Relaxed point defects in RuTe2 (Pnnm)

Each is one defect in a periodic cell, named by the atoms that it adds and removes. Nearby atoms may have rearranged, and its site needn't be the most stable one. Unless it was free, the lattice is the bulk crystal's, which may come from another functional.

Te in place of one Ru atom (Ru15Te33, charge +3, atomic moments summing to 0.8 μB), loosely relaxed in r2SCAN+rVV10:
48
Lattice="-10.6216 0 0 -5.3108 -6.4196 8.0472 -5.3108 6.4196 8.0472" pbc="T T T"
Te -3.849 -0.901 2.005
Te -6.77 0.892 1.999
Te -8.992 -0.904 2.251
Te -1.631 0.9 2.253
Te -11.787 -2.364 4.002
Te -6.448 -2.354 4.027
Ru -5.312 -0.002 4.013
Te -4.175 2.35 4.037
Te -9.461 2.352 4.016
Ru -10.624 -0.007 4.053
Ru -13.252 -3.175 6.019
Ru -7.977 -3.197 6.021
Te -14.426 -0.84 6.008
Te -6.806 0.838 6.019
Ru -13.256 3.2 6.021
Ru -7.979 3.172 6.017
Te -9.128 -0.858 6.051
Te -12.107 0.861 6.052
Te -9.456 -4.067 8.039
Te -14.682 -3.844 8.039
Ru -15.923 -0.007 8.046
Ru -10.621 -0.004 8.045
Te -14.735 2.323 8.039
Te -9.487 2.33 8.037
Te -6.562 3.835 8.049
Ru -10.616 6.415 8.045
Te -5.312 6.415 8.044
Te -11.759 -2.338 8.053
Te -6.508 -2.329 8.051
Te -11.787 4.062 8.051
Te -9.136 -0.866 10.041
Te -12.112 0.858 10.038
Ru -13.267 -3.182 10.072
Ru -7.988 -3.205 10.068
Te -14.43 -0.843 10.085
Te -6.814 0.831 10.071
Ru -13.269 3.195 10.069
Ru -7.992 3.164 10.071
Ru -10.625 -0.003 12.037
Te -17.07 -2.356 12.052
Te -11.787 -2.362 12.073
Ru -15.939 -0.002 12.078
Te -14.796 2.348 12.064
Te -9.46 2.355 12.087
Te -19.612 -0.906 13.835
Te -12.253 0.903 13.84
Te -14.471 -0.899 14.083
Te -17.394 0.893 14.094

Te in place of one Ru atom (Ru15Te33, charge -1, atomic moments summing to 0.8 μB), loosely relaxed in r2SCAN+rVV10:
48
Lattice="-10.6216 0 0 -5.3108 -6.4196 8.0472 -5.3108 6.4196 8.0472" pbc="T T T"
Ru -5.271 0 0.009
Te -9.094 -0.859 2.016
Te -6.78 0.856 2.042
Te -3.868 -0.903 2.054
Te -1.705 0.935 2.518
Te -11.779 -2.345 4.003
Te -6.468 -2.325 4.021
Te -9.446 2.354 4.008
Ru -10.577 -0.01 4.104
Ru -5.314 -0.003 4.058
Te -4.168 2.363 4.087
Ru -13.219 -3.187 6.027
Ru -7.984 -3.165 6.008
Te -14.416 -0.879 6.042
Ru -13.21 3.207 6.019
Ru -7.994 3.194 6.019
Te -9.096 -0.849 6.058
Te -12.088 0.853 6.084
Te -6.788 0.866 6.054
Te -6.264 -6.193 8.026
Te -14.637 -4.055 8.047
Te -9.397 -4.077 8.045
Ru -15.913 -0.04 8.047
Ru -10.59 -0.006 8.044
Te -14.644 2.275 8.044
Te -9.474 2.346 8.04
Te -6.523 3.894 8.049
Te -11.743 -2.356 8.057
Te -6.457 -2.408 8.059
Te -11.777 4.087 8.056
Te -9.1 -0.863 10.035
Te -12.086 0.853 10.005
Te -6.796 0.854 10.04
Ru -13.234 -3.186 10.075
Ru -8 -3.188 10.107
Te -14.42 -0.874 10.056
Ru -13.217 3.201 10.08
Ru -8.005 3.185 10.072
Ru -15.946 -0.003 12.042
Ru -10.558 -0.02 11.989
Te -14.786 2.368 12.032
Te -11.769 -2.352 12.078
Te -17.094 -2.324 12.07
Te -9.438 2.349 12.102
Te -12.37 0.95 13.505
Te -19.712 -0.859 14.077
Te -14.498 -0.904 14.054
Te -17.398 0.854 14.062
